Relaxed crystal structures

Ti4Ru5Sb2 (P3m1), relaxed in r2SCAN:
{"group": "P3m1", "cell": {"a": 4.353, "c": 10.702}, "sites": [["Ti", "1a", 0, 0, 0], ["Ru", "1b", "1/3", "2/3", 0.0673], ["Sb", "1c", "2/3", "1/3", 0.1659], ["Ti", "1b", "1/3", "2/3", 0.3176], ["Ru", "1c", "2/3", "1/3", 0.4126], ["Sb", "1a", 0, 0, 0.4824], ["Ru", "1b", "1/3", "2/3", 0.5826], ["Ti", "1c", "2/3", "1/3", 0.6619], ["Ru", "1a", 0, 0, 0.7463], ["Ti", "1b", "1/3", "2/3", 0.8256], ["Ru", "1c", "2/3", "1/3", 0.9025]]}

Ti4Ru5Sb2 (P-3m1), relaxed in r2SCAN:
{"group": "P-3m1", "cell": {"a": 4.382, "c": 10.609}, "sites": [["Ti", "2d", "1/3", "2/3", 0.0764], ["Ru", "2d", "2/3", "1/3", 0.1617], ["Sb", "2c", 0, 0, 0.2352], ["Ru", "2d", "1/3", "2/3", 0.3412], ["Ti", "2d", "2/3", "1/3", 0.416], ["Ru", "1b", 0, 0, 0.5]]}

Ti5Ru7Sb3 (R3m), relaxed in r2SCAN:
{"group": "R3m", "cell": {"a": 4.368, "c": 42.949}, "sites": [["Ti", "3a", 0, 0, 0.0015], ["Ru", "3a", 0, 0, 0.6857], ["Sb", "3a", 0, 0, 0.3764], ["Ti", "3a", 0, 0, 0.747], ["Ru", "3a", 0, 0, 0.4383], ["Sb", "3a", 0, 0, 0.1209], ["Ru", "3a", 0, 0, 0.8123], ["Ti", "3a", 0, 0, 0.4995], ["Ru", "3a", 0, 0, 0.1858], ["Sb", "3a", 0, 0, 0.8754], ["Ru", "3a", 0, 0, 0.5635], ["Ti", "3a", 0, 0, 0.2515], ["Ru", "3a", 0, 0, 0.9387], ["Ti", "3a", 0, 0, 0.6254], ["Ru", "3a", 0, 0, 0.3113]]}

Ti5Ru6Sb3 (R3m), relaxed in r2SCAN:
{"group": "R3m", "cell": {"a": 4.363, "c": 42.417}, "sites": [["Ti", "3a", 0, 0, 0.0019], ["Ru", "3a", 0, 0, 0.6846], ["Sb", "3a", 0, 0, 0.3762], ["Ti", "3a", 0, 0, 0.75], ["Ru", "3a", 0, 0, 0.4377], ["Sb", "3a", 0, 0, 0.1239], ["Ti", "3a", 0, 0, 0.4966], ["Ru", "3a", 0, 0, 0.1877], ["Sb", "3a", 0, 0, 0.8711], ["Ru", "3a", 0, 0, 0.5641], ["Ti", "3a", 0, 0, 0.2497], ["Ru", "3a", 0, 0, 0.9382], ["Ti", "3a", 0, 0, 0.6244], ["Ru", "3a", 0, 0, 0.3112]]}

Ti6Ru7Sb3 (P3m1), relaxed in r2SCAN:
{"group": "P3m1", "cell": {"a": 4.359, "c": 15.925}, "sites": [["Ti", "1a", 0, 0, 0.0051], ["Ru", "1b", "1/3", "2/3", 0.0473], ["Sb", "1c", "2/3", "1/3", 0.1151], ["Ti", "1b", "1/3", "2/3", 0.2228], ["Ru", "1c", "2/3", "1/3", 0.2789], ["Sb", "1a", 0, 0, 0.3316], ["Ti", "1c", "2/3", "1/3", 0.4364], ["Ru", "1a", 0, 0, 0.5016], ["Sb", "1b", "1/3", "2/3", 0.5453], ["Ru", "1c", "2/3", "1/3", 0.6161], ["Ti", "1a", 0, 0, 0.6663], ["Ru", "1b", "1/3", "2/3", 0.7239], ["Ti", "1c", "2/3", "1/3", 0.7778], ["Ru", "1a", 0, 0, 0.834], ["Ti", "1b", "1/3", "2/3", 0.8875], ["Ru", "1c", "2/3", "1/3", 0.9406]]}

Ti5Ru6Sb3 (R3m), relaxed in r2SCAN:
{"group": "R3m", "cell": {"a": 4.355, "c": 43.048}, "sites": [["Ti", "3a", 0, 0, 0.0019], ["Ru", "3a", 0, 0, 0.6847], ["Sb", "3a", 0, 0, 0.3759], ["Ti", "3a", 0, 0, 0.7487], ["Ru", "3a", 0, 0, 0.4371], ["Sb", "3a", 0, 0, 0.12], ["Sb", "3a", 0, 0, 0.5009], ["Ru", "3a", 0, 0, 0.1903], ["Ti", "3a", 0, 0, 0.8744], ["Ru", "3a", 0, 0, 0.5649], ["Ti", "3a", 0, 0, 0.2513], ["Ru", "3a", 0, 0, 0.9377], ["Ti", "3a", 0, 0, 0.6248], ["Ru", "3a", 0, 0, 0.3107]]}
